Relaxed point defects in Ba5Ta2O10 (C2)

Each is one defect in a periodic cell, named by the atoms that it adds and removes. Nearby atoms may have rearranged, and its site needn't be the most stable one. Unless it was free, the lattice is the bulk crystal's, which may come from another functional.

Ta in place of one Ba atom (Ba14O30Ta7, charge +2, atomic moments summing to 0.5 μB), loosely relaxed in r2SCAN:
51
Lattice="3.4081 0 -9.0267 10.3038 0 0.0304 5.1519 -8.9806 0.0152" pbc="T T T"
O 16.197 -7.603 -8.968
O 8.526 -0.064 -8.985
O 11.048 -7.482 -8.949
O 6.095 -4.493 -8.946
O 13.754 -3.106 -8.855
O 11.065 -1.598 -8.886
Ta 10.307 -6.051 -7.84
Ta 5.06 -3.045 -7.837
Ta 10.266 -0.061 -7.787
Ba 6.755 -6.165 -6.861
Ba 11.956 -8.971 -6.797
O 11.852 -5.871 -6.759
Ba 12.028 -3.03 -6.772
O 9.577 -4.406 -6.718
O 6.855 -2.772 -6.701
O 4.461 -1.631 -6.698
O 11.824 -0.031 -6.683
O 14.59 -7.777 -6.576
O 9.332 -7.154 -6.621
O 14.871 -4.412 -6.555
O 9.366 -1.614 -6.598
Ta 8.429 -3.243 -5.833
Ba 13.567 -6.248 -4.801
Ba 3.433 -0.129 -4.849
O 7.631 -4.561 -4.72
O 11.744 -8.072 -4.5
O 12.287 -2.235 -4.467
Ba 5.218 -3.039 -4.253
Ba 10.226 -0.497 -4.201
Ba 10.215 -5.966 -4.144
O 4.298 -4.682 -2.422
O 4.257 -1.347 -2.381
O 6.964 -8.869 -2.321
O 14.489 -7.429 -2.316
Ba 6.927 -5.972 -2.278
O 6.934 -2.913 -2.27
O 9.329 -7.532 -2.212
O 12.125 -5.884 -2.207
Ba 11.959 -3.073 -2.193
Ba 6.851 0 -2.243
O 9.4 -4.437 -2.121
O 9.456 -1.591 -2.019
Ta 13.783 -6.003 -1.291
Ta 8.501 -3.028 -1.271
Ta 3.4 -0.049 -1.318
Ba 5.118 -2.983 -0.261
O 2.54 -1.541 -0.076
O 5.105 -6 -0.002
Ba 10.304 -6.047 -0.032
O 7.585 -4.542 -0.048
Ba 10.278 -0.02 -0.007
